Relaxed surfaces of Rh12InSe13Sb10 (P3)

Miller indices refer to the conventional cell with roughly a = 8.8 Å, c = 10.8 Å. A slab's termination, or an adsorbate's site, needn't be the most stable one. Unless it was free, the lattice is the bulk crystal's, which may come from another functional.

A (10-11) slab with CO added as an adsorbate (1 C, 2 In, 1 O, 24 Rh, 20 Sb and 26 Se atoms), relaxed in RPBE with the first 48 atoms held:
74
Lattice="8.8789 0 0 4.4395 13.3708 0 0 0 25.3537" pbc="T T F"
Sb 5.343 6.771 5.932
Sb 9.779 11.229 5.95
Sb 0.909 2.321 5.982
Se 6.553 3.45 5.975
Se 10.986 7.895 5.979
Se 6.559 12.364 5.985
Rh 8.861 0.025 6.788
Rh 4.414 4.481 6.775
Rh 8.853 8.932 6.778
Rh 4.299 0.013 6.919
Rh 4.286 8.91 6.931
Rh 8.713 4.475 6.986
Se 3.223 2.295 7.402
Sb 2.16 5.661 7.448
Se 7.641 6.752 7.375
Sb 6.6 10.123 7.45
Se 12.099 11.2 7.359
Sb 6.611 1.219 7.474
Sb 1.102 0.068 9.082
Se 8.879 3.474 9.128
Sb 5.537 4.487 9.069
Se 4.439 7.851 9.072
Sb 9.968 8.973 9.074
Se 8.879 12.308 9.071
Rh 2.143 2.4 9.799
Rh 6.69 6.751 9.836
Rh 11.1 11.224 9.819
Rh 6.797 2.339 9.885
Rh 11.104 6.715 9.887
Rh 6.699 11.183 9.878
Se 7.785 0.065 10.618
In 4.439 1.173 10.643
Se 3.357 4.493 10.622
Se 8.879 5.598 10.621
Se 7.8 8.966 10.624
Sb 4.439 10.082 10.64
Sb 1.124 2.279 12.211
Se 6.649 3.37 12.219
Sb 5.558 6.75 12.238
Se 11.093 7.835 12.234
Sb 9.992 11.223 12.234
Se 6.672 12.301 12.232
Rh 8.879 0.023 12.968
Rh 4.439 4.472 12.962
Rh 8.843 4.535 12.989
Rh 8.879 8.946 12.974
Rh 4.398 8.973 13.021
Rh 4.379 0.052 13.14
Sb 6.663 1.162 13.705
Se 3.321 2.269 13.698
Sb 2.227 5.636 13.746
Se 7.762 6.731 13.747
Sb 6.679 10.108 13.752
Se 12.148 11.224 13.809
Sb 1.1 0.099 15.387
Se 8.888 3.463 15.395
Sb 5.507 4.56 15.376
Se 4.398 7.816 15.426
Sb 9.911 8.976 15.458
Se 8.893 12.5 15.504
Rh 2.352 2.396 15.927
Rh 6.704 6.827 15.91
Rh 6.654 2.275 16.015
Rh 2.222 6.692 16.069
Rh 6.837 11.264 16.062
Rh 11.029 11.33 16.23
In 4.507 10.236 16.563
Se 4.445 1.398 16.75
Se 7.774 0.211 16.899
Se 3.296 4.597 16.891
Sb 8.82 5.753 16.917
Se 7.655 9.041 16.873
C 10.619 10.968 18.005
O 10.369 10.765 19.12

A (10-11) slab with CO added as an adsorbate (1 C, 2 In, 1 O, 24 Rh, 20 Sb and 26 Se atoms), relaxed in RPBE with the first 48 atoms held:
74
Lattice="8.8789 0 0 4.4395 13.3708 0 0 0 25.3537" pbc="T T F"
Sb 8.805 5.818 5.937
Se 7.683 0.183 6.001
Se 3.272 4.663 5.955
Se 7.651 9.102 5.956
Se 4.414 1.476 6.063
In 4.405 10.309 6.274
Rh 6.784 11.303 6.743
Rh 6.627 2.331 6.799
Rh 11.081 6.764 6.779
Rh 2.318 2.449 6.899
Rh 6.683 6.88 6.932
Rh 11.009 11.477 6.944
Se 8.853 12.525 7.257
Se 8.864 3.508 7.443
Se 4.384 7.862 7.42
Sb 9.909 9.08 7.418
Sb 1.079 0.142 7.451
Sb 5.487 4.61 7.469
Sb 6.657 1.185 9.087
Se 3.312 2.292 9.1
Sb 2.232 5.665 9.073
Se 7.743 6.76 9.092
Sb 6.664 10.126 9.058
Se 12.179 11.212 9.072
Rh 4.379 0.052 9.714
Rh 4.398 8.973 9.833
Rh 8.879 0.023 9.886
Rh 4.439 4.472 9.891
Rh 8.843 4.535 9.865
Rh 8.879 8.946 9.879
Sb 1.124 2.279 10.643
Se 6.649 3.37 10.635
Sb 5.558 6.75 10.616
Se 11.093 7.835 10.62
Sb 9.992 11.223 10.619
Se 6.672 12.301 10.622
Se 7.785 0.065 12.236
In 4.439 1.173 12.211
Se 3.357 4.493 12.232
Se 8.879 5.598 12.233
Se 7.8 8.966 12.23
Sb 4.439 10.082 12.214
Rh 6.797 2.339 12.969
Rh 11.104 6.715 12.967
Rh 6.69 6.751 13.018
Rh 6.699 11.183 12.976
Rh 11.1 11.224 13.035
Rh 2.143 2.4 13.054
Sb 1.127 0.066 13.746
Se 4.455 7.814 13.715
Se 8.898 3.469 13.767
Sb 5.56 4.492 13.761
Sb 9.992 8.972 13.762
Se 8.878 12.316 13.814
Sb 6.681 1.225 15.409
Se 3.245 2.285 15.395
Sb 2.195 5.645 15.395
Sb 6.634 10.09 15.379
Se 7.665 6.733 15.471
Se 12.131 11.187 15.477
Rh 8.755 4.467 15.894
Rh 4.315 8.877 15.875
Rh 0.042 0.008 16.061
Rh 4.45 4.459 16.056
Rh 8.882 8.897 16.055
Rh 8.826 13.366 16.175
Sb 0.973 2.302 16.879
Se 6.611 3.466 16.874
Sb 5.362 6.753 16.903
Se 11.023 7.868 16.865
Se 6.542 12.259 16.911
Sb 9.937 11.089 17.022
C 4.596 0.629 17.918
O 4.701 0.992 19.013

A (10-11) slab (2 In, 24 Rh, 20 Sb and 26 Se atoms), relaxed in RPBE with the first 48 atoms held:
72
Lattice="8.8789 0 0 4.4395 13.3708 0 0 0 25.3537" pbc="T T F"
Sb 5.343 6.771 5.932
Sb 9.779 11.229 5.95
Sb 0.909 2.321 5.982
Se 6.553 3.45 5.975
Se 10.986 7.895 5.979
Se 6.559 12.364 5.985
Rh 8.861 0.025 6.788
Rh 4.414 4.481 6.775
Rh 8.853 8.932 6.778
Rh 4.299 0.013 6.919
Rh 4.286 8.91 6.931
Rh 8.713 4.475 6.986
Se 3.223 2.295 7.402
Sb 2.16 5.661 7.448
Se 7.641 6.752 7.375
Sb 6.6 10.123 7.45
Se 12.099 11.2 7.359
Sb 6.611 1.219 7.474
Sb 1.102 0.068 9.082
Se 8.879 3.474 9.128
Sb 5.537 4.487 9.069
Se 4.439 7.851 9.072
Sb 9.968 8.973 9.074
Se 8.879 12.308 9.071
Rh 2.143 2.4 9.799
Rh 6.69 6.751 9.836
Rh 11.1 11.224 9.819
Rh 6.797 2.339 9.885
Rh 11.104 6.715 9.887
Rh 6.699 11.183 9.878
Se 7.785 0.065 10.618
In 4.439 1.173 10.643
Se 3.357 4.493 10.622
Se 8.879 5.598 10.621
Se 7.8 8.966 10.624
Sb 4.439 10.082 10.64
Sb 1.124 2.279 12.211
Se 6.649 3.37 12.219
Sb 5.558 6.75 12.238
Se 11.093 7.835 12.234
Sb 9.992 11.223 12.234
Se 6.672 12.301 12.232
Rh 8.879 0.023 12.968
Rh 4.439 4.472 12.962
Rh 8.843 4.535 12.989
Rh 8.879 8.946 12.974
Rh 4.398 8.973 13.021
Rh 4.379 0.052 13.14
Sb 6.66 1.158 13.725
Se 3.317 2.268 13.704
Sb 2.226 5.643 13.749
Se 7.764 6.741 13.745
Se 12.206 11.194 13.74
Sb 6.689 10.117 13.776
Sb 1.09 0.131 15.395
Se 8.871 3.493 15.399
Sb 5.496 4.597 15.375
Se 4.39 7.848 15.425
Sb 9.923 9.068 15.428
Se 8.866 12.509 15.592
Rh 2.334 2.436 15.923
Rh 6.696 6.868 15.904
Rh 11.029 11.463 15.875
Rh 6.635 2.312 16.025
Rh 11.089 6.746 16.05
Rh 6.798 11.29 16.097
In 4.421 10.296 16.553
Se 7.689 0.168 16.829
Se 4.427 1.47 16.767
Se 3.277 4.649 16.882
Sb 8.816 5.807 16.9
Se 7.662 9.091 16.883
